Relaxed structures from a DFT study of randomly placed Cl atoms on N sites in Mo2N (I41/amd); 6.2 per 100 lattice sites, or 19% of the N sites

They can include metastable forms, forms that only their symmetry keeps from distorting, and reference structures, such as a clean host or a free molecule. Many lattices were held, and may come from another functional. Learned potentials proposed many of the starting structures, and made any amorphous part.

A periodic cell (12 Cl, 128 Mo and 52 N atoms), relaxed in PBEsol with the lattice free:
192
Lattice="-6.4531 -10.617 -4.2156 10.5992 -6.343 -4.0261 2.2496 -6.3925 12.5272" pbc="T T T"
Mo 2.007 -14.867 -6.173
N 4.224 -14.88 -6.021
Mo 4.303 -16.967 -5.934
Mo 4.453 -12.874 -5.778
Mo -0.033 -12.77 -5.811
Mo -2.294 -12.762 -4.317
Mo 6.457 -8.652 -4.267
Mo -0.005 -14.891 -4.229
Mo 2.19 -12.679 -4.214
N 2.16 -10.498 -4.202
N 2.129 -14.849 -4.086
Mo 6.375 -12.735 -4.118
Mo -0.009 -10.566 -4.112
Mo 8.5 -10.585 -4.093
N -6.272 -10.67 -4.021
N -2.115 -10.568 -3.991
Mo 4.243 -14.902 -3.927
N 6.379 -14.884 -3.907
N 6.336 -10.669 -3.914
Mo -4.179 -10.544 -3.939
Mo 8.736 -6.581 -3.906
Mo 4.188 -10.694 -3.563
Mo -0.078 -12.761 -2.677
Cl 2.157 -8.529 -2.493
N 1.985 -17.006 -2.173
N -2.109 -12.76 -2.193
N 6.389 -4.257 -2.166
Mo 4.299 -4.211 -2.183
N 6.295 -16.98 -2.095
Mo 4.165 -16.924 -2.098
N 1.967 -12.85 -2.067
Mo -4.233 -12.76 -2.05
N -2.157 -8.518 -2.146
N 6.428 -8.465 -2.106
Mo 8.506 -8.51 -2.073
Mo 2.075 -14.878 -1.981
Mo 4.169 -12.773 -1.972
N 6.25 -12.764 -2
Mo 1.926 -10.839 -1.999
Mo -0.146 -8.656 -1.973
Mo -4.201 -8.586 -2.003
Mo -2.151 -10.656 -1.897
Mo 4.411 -8.345 -1.91
Mo -2.151 -6.399 -1.905
Mo 2.286 -6.221 -1.931
N 2.176 -4.242 -1.91
Mo 6.35 -14.901 -1.798
Mo 8.28 -12.857 -1.829
Mo 6.402 -10.652 -1.8
Mo 6.469 -6.366 -1.625
Mo 3.945 -19.13 -0.479
Mo 0.118 -6.379 -0.471
Cl -0.093 -12.609 -0.401
Mo -4.251 -10.634 -0.169
Mo 2.222 -16.878 -0.092
Mo -2.389 -12.816 -0.062
Mo 4.197 -10.586 -0.13
Mo 8.475 -10.628 -0.064
Mo 4.186 -6.329 -0.09
N 0.035 -4.323 -0.054
Mo 6.511 -16.924 -0.001
Mo 6.331 -8.58 0.015
Mo -2.108 -8.51 0.004
N 8.51 -8.53 0.02
Mo 8.63 -6.383 -0.046
N 4.235 -4.228 -0.001
Mo 4.235 -14.833 0.05
N -4.407 -12.768 0.073
Mo 2.256 -12.779 0.096
Mo 6.395 -12.756 0.111
N 4.278 -12.729 0.144
Mo 0.074 -2.205 0.051
Mo -0.01 -14.79 0.156
Mo 0.106 -10.423 0.213
Mo 2.139 -8.472 0.208
N 4.232 -8.502 0.197
N 0.023 -8.358 0.161
Mo 2.159 -4.262 0.245
N 8.48 -12.777 0.28
Mo 10.601 -8.448 0.304
Cl 4.325 -17.121 0.702
Mo 6.387 -6.383 1.552
Mo 1.821 -18.901 1.829
Mo 2.119 -14.794 1.947
Mo 6.34 -10.677 1.861
Cl -0.042 -6.368 1.856
Mo 6.351 -14.874 1.994
Mo -2.217 -14.754 2.031
N 8.448 -10.669 2.012
Mo 2.146 -10.631 1.97
N 4.234 -10.635 2.008
N 8.441 -14.878 2.146
Mo -2.173 -10.674 2.112
Mo 10.549 -10.706 2.104
Mo 8.501 -8.486 2.134
N 4.356 -6.397 2.062
Mo 0.137 -4.055 2.09
Mo 0.093 -16.86 2.231
N 4.217 -14.888 2.247
Mo -4.328 -12.762 2.169
Mo -0.005 -8.712 2.247
Mo 2.297 -6.373 2.16
Mo 4.237 -4.262 2.18
N 0.064 -2.055 2.209
N -0.008 -14.813 2.27
Mo 0.062 -12.759 2.303
Mo 4.248 -12.775 2.276
Mo 4.197 -8.525 2.301
Cl 4.109 -19.162 2.393
Mo 8.529 -12.77 2.369
N -0.017 -10.712 2.352
Mo 6.464 -19.156 2.522
Mo 4.424 -21.367 3.028
Mo 4.286 -16.887 2.971
Cl 6.368 -6.375 3.835
N 6.354 -10.671 3.948
Mo -4.173 -14.869 3.984
Mo -2.202 -12.755 3.964
Mo 2.015 -12.735 4.039
Mo -2.133 -8.547 4.049
Mo 2.129 -4.259 3.963
Mo 1.824 -16.776 4.125
N 2.094 -14.764 4.063
N 6.4 -14.83 4.093
Mo 6.364 -12.749 4.058
N 2.09 -10.626 4.057
Mo 8.48 -10.592 4.091
Mo 6.52 -16.85 4.196
N -2.149 -14.865 4.215
Mo 10.649 -12.783 4.173
Mo 4.218 -10.669 4.165
Mo 6.223 -8.683 4.169
Mo 2.062 -8.552 4.153
Mo 4.026 -6.44 4.187
Mo 8.656 -14.883 4.25
N -2.055 -10.666 4.262
N 2.01 -6.36 4.268
Mo 6.621 -21.271 4.403
Cl 2.284 -19.044 4.391
Mo -0.077 -14.801 4.36
Mo 4.265 -14.686 4.436
Mo -0.045 -6.426 4.366
Mo 0.02 -10.697 4.474
N 6.668 -19.078 4.622
Mo 4.693 -19.094 4.769
Cl 10.66 -10.549 4.936
Cl -2.169 -16.968 5.824
Mo 8.552 -12.613 6.007
Mo 4.204 -8.528 6.048
N -2.168 -12.734 6.131
N 6.526 -12.567 6.141
N 2.107 -4.232 6.082
Mo 4.083 -16.975 6.172
Mo 2.06 -14.979 6.168
Mo 6.637 -14.632 6.191
Mo 6.464 -10.463 6.154
Mo 2.23 -10.443 6.159
N 2.072 -17.097 6.276
Mo -0.15 -12.771 6.307
Mo 4.508 -12.474 6.254
Mo -0.028 -8.496 6.282
N 2.101 -8.428 6.325
N 6.266 -8.355 6.25
Mo 0.048 -17.003 6.442
N 10.621 -12.737 6.432
Mo -2.077 -10.625 6.432
Mo 2.035 -6.344 6.369
Mo 8.817 -17.038 6.451
Mo -2.039 -14.774 6.502
Cl 6.444 -16.917 6.644
Mo 10.801 -14.855 6.596
Cl 2.203 -12.723 6.663
Mo 4.368 -14.811 7.738
Mo 4.226 -6.325 7.773
Mo 0.105 -10.642 8.143
Mo 8.222 -10.564 8.085
Mo 0.031 -14.863 8.24
N 4.275 -8.43 8.222
Mo 6.259 -12.634 8.283
Mo -1.928 -12.705 8.378
N 4.232 -12.736 8.423
Mo 4.312 -10.553 8.42
Mo 6.327 -8.456 8.371
N 0.203 -12.747 8.457
N 0.105 -8.529 8.46
Mo 2.187 -8.47 8.472
Cl 8.61 -12.752 8.574
Mo 2.24 -12.805 8.96
N 0.202 -10.632 10.282
Mo 2.233 -10.546 10.359
Mo 4.394 -8.672 10.397
Mo 2.063 -6.463 10.619

A periodic cell (12 Cl, 128 Mo and 52 N atoms), relaxed in PBEsol with the lattice free:
192
Lattice="-8.4903 4.4804 -8.1561 8.5999 4.5774 -8.2274 -0.0394 -12.838 -7.7882" pbc="T T T"
Mo 0.099 -3.735 -22.216
N 0.101 -1.703 -22.151
Mo -2.025 -3.904 -20.401
Mo 2.207 -3.884 -20.188
N 2.182 -1.756 -20.221
N -2.098 -1.796 -20.07
Mo -4.212 -6.058 -20.028
Mo 0.026 -1.777 -20.038
Mo 0.077 -6.071 -19.824
Mo -0.088 2.277 -19.836
Mo -0.094 4.842 -18.668
Mo 2.338 -5.856 -18.259
N -1.968 -3.97 -18.272
Mo 0.079 -3.839 -18.278
Mo 4.341 -3.845 -18.315
Mo -2.114 -6.173 -18.129
Mo 2.157 -1.822 -18.111
N -2.107 0.25 -18.106
Mo 0.01 0.225 -18.112
N 2.259 0.253 -18.065
Mo -3.948 -4.093 -18.028
N 2.247 -3.868 -18.046
Mo -2.087 -1.866 -17.943
Mo 2.132 2.232 -17.815
Mo 0.019 7.253 -16.792
Mo 0.164 -6.136 -16.69
Mo 4.335 -6.088 -16.271
Cl 0.206 4.895 -16.342
Mo -4.22 -6.125 -16.198
N 4.317 -3.998 -16.187
Mo 0.067 2.363 -16.241
Mo -2.152 4.585 -16.168
N -4.232 -8.234 -16.066
N 0.065 -8.158 -16.127
N 0.056 -4.078 -16.136
Mo -2.093 -4.016 -16.102
Mo -4.203 -1.992 -16.139
Mo 0.004 -1.961 -16.083
Mo 4.318 -1.977 -15.999
Mo -1.967 0.105 -16.002
N 0.042 0.263 -15.996
Mo -2.113 -8.282 -15.932
Mo -6.347 -8.241 -15.924
N -4.243 -4.031 -15.897
Mo 2.175 -4.008 -15.899
Mo 6.459 -3.97 -15.92
Mo 2.037 -0.003 -15.931
Mo 6.396 -8.253 -15.727
Mo -6.369 -4.119 -15.726
Mo 2.149 -8.293 -15.609
Mo 2.39 4.339 -15.58
Mo -2.148 6.898 -14.578
Cl 0.012 -6.156 -14.406
Cl 0.193 6.624 -14.357
N 4.276 2.132 -14.312
Mo -2.132 2.426 -14.334
Mo -2.114 -1.927 -14.18
Mo 2.191 2.197 -14.208
N -4.181 2.402 -14.245
Mo -6.373 -6.227 -14.113
N -4.279 -6.182 -14.085
N 4.366 -6.194 -14.148
Mo 4.347 -4.051 -14.057
Mo -6.29 -2.047 -14.117
Mo 2.173 -1.975 -14.14
Mo 6.406 -1.96 -14.093
N 0.011 2.292 -14.145
Mo -0.1 -8.483 -13.995
Mo 4.311 -8.353 -14.047
Mo -4.21 -8.309 -13.954
Mo 6.434 -6.152 -14.024
Mo 2.35 -6.036 -14.001
Mo 0.079 -3.879 -13.96
N -4.207 -1.951 -14.014
N 0.03 -1.854 -13.976
Mo -0.164 4.305 -14.036
Mo -2.25 -6.257 -13.909
N 4.281 -1.962 -13.9
Mo 0.047 0.218 -13.914
Mo -4.269 -4.09 -13.768
Mo 4.208 0.124 -13.784
Mo -4.215 0.175 -13.72
Mo 2.416 4.798 -12.872
N 2.216 6.834 -12.588
N -2.001 6.818 -12.451
Mo 2.007 -8.259 -12.396
Mo -6.317 0.706 -12.326
N -2.083 2.461 -12.251
Mo 4.252 2.571 -12.293
Mo -2.185 4.689 -12.335
Mo -2.006 0.293 -12.196
Mo 6.31 0.381 -12.226
Mo -4.191 2.558 -12.151
N 2.18 2.798 -12.213
Mo 6.378 -4.129 -12.052
N -2.064 -1.886 -12.078
Mo 2.144 0.204 -12.123
Mo 0.096 2.299 -12.069
N 2.159 -10.316 -11.95
Mo -2.159 -8.367 -11.952
Mo -4.217 -6.285 -11.967
Mo 4.264 -6.192 -12.003
Mo -2.106 -4.069 -11.967
N 6.362 -1.981 -11.975
N 2.154 -1.887 -12.016
Mo -4.225 -10.469 -11.909
N 2.143 -6.223 -11.866
Mo -6.444 -4.299 -11.948
Mo 2.158 -4.074 -11.932
Mo -4.123 -2.071 -11.906
Mo 0.032 -1.83 -11.884
Mo 0.043 -10.448 -11.817
Mo -0.008 -6.307 -11.79
N -2.118 -6.235 -11.786
Mo 4.279 -2.02 -11.815
Cl -6.482 -1.633 -11.831
Mo 4.372 4.896 -10.648
Mo -0.114 4.529 -10.529
Mo -4.132 0.444 -10.396
Mo -4.203 4.657 -10.39
Mo -4.23 -4.109 -10.344
Mo -0.002 -4.025 -10.337
Mo 4.245 0.285 -10.321
Cl 6.55 4.43 -10.254
N -6.285 4.578 -10.251
Mo 4.282 -4.126 -10.227
Mo 0.019 0.321 -10.245
Mo 6.285 2.131 -10.173
Mo 2.102 2.198 -10.224
Mo -2.093 2.404 -10.163
N -2.136 4.542 -10.228
Mo -0.125 -8.292 -10.079
N 6.359 0.034 -10.139
N -2.083 0.239 -10.124
Mo -6.269 2.507 -10.133
Cl 2.184 4.55 -10.142
Mo -2.155 -10.408 -9.994
Cl 2.224 -8.315 -10.034
Mo -2.082 -2.029 -9.996
Mo 2.14 -2.004 -9.956
N 2.146 0.17 -10.048
Mo 2.237 -10.683 -9.87
Mo 6.39 -2.073 -9.868
N -2.169 -8.362 -9.822
N -2.14 -4.12 -9.767
Cl -6.357 0.132 -9.774
Mo -2.097 -6.238 -9.69
Mo 2.01 -5.996 -9.729
N 2.13 -4.007 -9.722
Mo -4.131 2.457 -8.352
N 4.31 4.649 -8.435
N -4.178 0.335 -8.258
Mo 0.074 2.527 -8.263
Mo 4.252 2.562 -8.263
Mo 4.302 -1.678 -8.178
Mo 0.016 -1.619 -8.218
N 4.266 0.402 -8.213
Cl -0.042 -3.936 -8.061
Mo -4.168 -1.71 -8.084
N 0.077 0.44 -8.147
Cl -4.318 -4.089 -8.035
Mo -2.042 0.223 -8.039
Mo 2.172 0.226 -7.962
N -0.077 -12.659 -7.943
Mo -0.013 -10.589 -7.863
N -0.009 -8.499 -7.911
Cl 4.203 -3.984 -7.899
Mo -0.006 -6.469 -7.755
Mo -2.134 -4.496 -7.468
Mo 2.034 -4.441 -7.362
Mo -6.194 2.564 -6.512
Mo -2.051 2.454 -6.404
Mo 2.188 2.346 -6.275
Mo 2.303 -1.753 -6.181
N 0.049 2.304 -6.15
N 4.296 2.317 -6.184
N -4.143 2.419 -6.236
Mo -2.351 -1.837 -6.135
Mo 4.278 0.206 -6.101
Mo 0.059 0.284 -6.073
Mo -4.049 0.356 -6.108
Cl 0.007 -2.289 -5.943
Mo -0.03 -8.643 -5.786
N -0.036 -6.615 -5.594
Mo -0.103 -4.645 -5.427
Mo -2.059 0.269 -4.372
N -2.064 2.327 -4.304
Mo 2.206 0.287 -4.198
N -2.175 -2.055 -4.03
N 2.058 -1.767 -4.049
Mo -0.105 -1.969 -3.631
Mo 0.183 0.393 -2.296

A periodic cell (12 Cl, 128 Mo and 52 N atoms), relaxed in PBEsol with the lattice free:
192
Lattice="-8.6612 8.6721 0.2157 2.2635 1.9696 -12.1845 -10.612 -10.7233 -4.0912" pbc="T T T"
Mo -14.89 -2.32 -14.767
Mo -10.425 -2.486 -14.513
Mo -10.519 -6.627 -14.375
Mo -6.28 -2.436 -14.426
Mo -6.283 -6.56 -14.323
Mo -12.68 -4.535 -14.282
N -8.385 -6.579 -14.185
Mo -8.4 -4.451 -14.226
Mo -4.147 -4.467 -14.23
N -8.39 -2.198 -14.193
Mo -8.431 -8.69 -14.085
Mo -10.663 2.023 -14.051
N -8.413 1.869 -13.915
Cl -12.664 -2.193 -13.85
N -12.791 2.146 -13.806
Mo -8.634 -0.14 -13.521
Mo -12.912 0.137 -13.527
Mo -10.492 -4.57 -12.385
Mo -6.344 -4.44 -12.367
Cl -14.874 -2.234 -12.414
Mo -10.518 4.272 -12.39
Mo -6.209 4.323 -12.368
N -6.209 -2.38 -12.344
Mo -6.087 -0.364 -12.26
N -10.602 -6.588 -12.248
N -6.343 -6.523 -12.187
Mo 0.098 2.057 -12.155
Mo -1.971 4.085 -12.244
Mo -4.211 6.271 -12.176
Mo -6.466 8.425 -12.152
Mo -8.459 -6.497 -12.075
Mo -4.078 -2.331 -12.124
Cl -10.679 -2.22 -12.103
Mo -1.998 -0.201 -12.134
N -1.993 1.928 -12.057
Cl -6.448 1.993 -12.062
Mo -4.01 1.989 -12.124
N 2.135 1.952 -12.104
N -6.452 6.35 -12.145
Mo -8.29 -2.396 -12.047
Mo -15.008 0.11 -11.875
N -10.837 2.271 -11.903
N -10.613 6.284 -11.884
Mo -10.855 0.193 -11.829
Mo -8.761 2.188 -11.798
Mo -12.892 2.224 -11.652
Mo -8.558 6.412 -11.628
Mo -12.86 -1.786 -11.287
Mo -8.354 -0.185 -10.487
Mo -8.513 -4.324 -10.404
Mo -8.5 -8.666 -10.325
N -10.606 -4.266 -10.26
N -6.404 -4.321 -10.265
Mo -4.172 -0.106 -10.262
Mo -4.179 4.129 -10.307
Mo -6.268 -2.197 -10.195
N -6.316 0.02 -10.199
N -6.221 4.15 -10.206
Mo -10.617 -6.476 -10.132
Mo -6.388 -6.475 -10.062
Mo -4.376 -4.362 -10.115
N -14.89 -4.082 -10.065
N -2.027 4.149 -10.119
Mo -8.216 4.239 -10.076
Mo -12.677 -4.333 -10.036
Mo -2.141 -2.006 -10.027
N -2.006 -0.005 -9.999
Mo -2.055 2.049 -9.967
Cl -10.636 4.293 -9.966
Mo -6.311 6.453 -9.989
Mo -8.487 8.526 -9.983
N -6.326 8.556 -10.015
N -10.305 -0.104 -9.796
N -15.056 0.097 -9.756
Mo -12.981 0.185 -9.829
Mo -10.758 1.901 -9.785
Mo -15.155 -2.009 -9.732
Mo -6.493 2.053 -9.654
Mo -10.403 -2.125 -9.647
Mo -8.167 -2.173 -8.28
Mo -4.083 2.001 -8.344
Mo 0.104 2.052 -8.286
Mo -12.717 -6.517 -8.233
Mo -12.795 -2.14 -8.151
N -4.087 -0.1 -8.166
N -4.243 4.095 -8.183
Mo -8.517 6.463 -8.155
Mo -10.635 -8.643 -8.15
Mo -8.616 -6.725 -8.144
Mo -10.756 -4.464 -8.133
Mo -6.066 -4.202 -8.149
Mo -4.107 -2.199 -8.136
Mo -17.128 -2.049 -8.058
Mo -6.135 -0.279 -8.125
N 0.028 -0.076 -8.077
Mo -6.383 4.354 -8.069
Mo -4.175 6.146 -8.101
Cl -8.356 -4.428 -7.97
N -17.148 -0.058 -8
Mo -8.717 2.396 -8.019
Mo -2.107 4.176 -7.983
N -8.569 4.432 -7.984
N -12.754 -4.364 -7.933
Mo -14.759 -4.228 -7.916
Mo -2.029 0.013 -7.885
Mo -12.836 2.249 -7.863
Mo -6.596 8.695 -7.875
Cl -8.474 0.05 -7.777
Mo -10.922 0.072 -7.776
N -12.671 4.34 -7.827
Mo -14.976 0.042 -7.701
N -12.917 -0.028 -7.745
Mo -10.658 4.379 -7.505
Mo -10.597 -2.307 -6.463
Mo -10.608 -6.56 -6.28
Mo -6.356 -6.484 -6.274
Mo -6.696 1.785 -6.35
Mo -6.359 6.534 -6.35
N 0.038 2.094 -6.186
Mo -8.448 -8.575 -6.093
N -12.701 -6.434 -6.12
Mo -14.813 -2.201 -6.106
N -8.532 -2.181 -6.123
Mo -1.969 2.105 -6.098
Mo -4.098 4.578 -6.099
N -8.473 -6.422 -6.031
Mo -4.265 -4.343 -5.951
Mo -6.358 -2.228 -6.039
N -4.201 -2.219 -5.994
N -16.998 -2.078 -5.981
N -12.665 -2.136 -6.044
Mo -4.228 -0.197 -6.028
Mo 0.056 -0.083 -5.957
Mo -10.746 2.118 -6.033
Cl -4.472 2.296 -6.039
N -8.468 6.462 -5.989
N -8.66 2.048 -5.873
Mo -10.639 6.513 -5.859
Mo -12.691 -4.263 -5.817
Mo -8.53 4.338 -5.848
Mo -8.591 -4.315 -5.679
Mo -12.96 0.112 -5.66
N -12.918 2.198 -5.738
Mo -8.797 -0.096 -5.481
Mo -14.772 -4.566 -4.254
Mo -10.646 4.365 -4.286
N -10.632 -6.515 -4.163
N -6.346 -6.445 -4.167
Mo -2.106 -0.041 -4.218
N -6.413 1.944 -4.172
Mo -6.145 3.918 -4.201
Mo -10.658 -8.589 -4.094
Mo -10.582 -4.507 -4.124
Mo -6.361 -4.357 -4.142
Mo -6.292 -0.084 -4.143
Mo -12.781 -6.497 -4.015
Mo -8.286 -2.249 -4.007
Mo -12.966 -1.96 -3.983
Mo -17.416 -1.841 -3.966
N -2.144 2.059 -3.993
Cl -6.527 6.212 -4.005
Mo -8.489 -6.504 -3.919
N -6.289 -2.227 -3.902
Mo -4.232 -2.181 -3.903
N -2.164 -2.215 -3.94
N -10.766 2.339 -3.922
Mo -15.041 0.212 -3.763
Mo -10.903 0.276 -3.832
Mo -8.59 2.225 -3.801
Mo -8.829 6.641 -3.842
Cl -10.651 -2.068 -3.699
Mo -4.199 1.977 -3.731
Cl -15.174 -2.28 -3.633
Mo -12.884 2.258 -3.607
Mo -8.527 -0.018 -2.311
Mo -4.226 4.183 -2.207
N -2.086 0.035 -2.082
Mo -8.254 4.261 -2.097
N -6.274 4.392 -2.123
N -6.451 -4.254 -2.048
Mo -4.407 -4.204 -2.034
N -6.432 -0.011 -2.045
Mo -4.281 -0.041 -1.981
Mo -6.427 2.097 -2.039
Mo -10.669 1.952 -1.85
Mo -2.115 2.135 -1.883
Cl -10.64 4.392 -1.902
Mo -6.318 -2.131 -1.803
Mo -2.29 -1.984 -1.809
Mo -8.602 8.618 -1.836
Mo -6.385 6.583 -1.634
N -4.337 4.16 -0.113
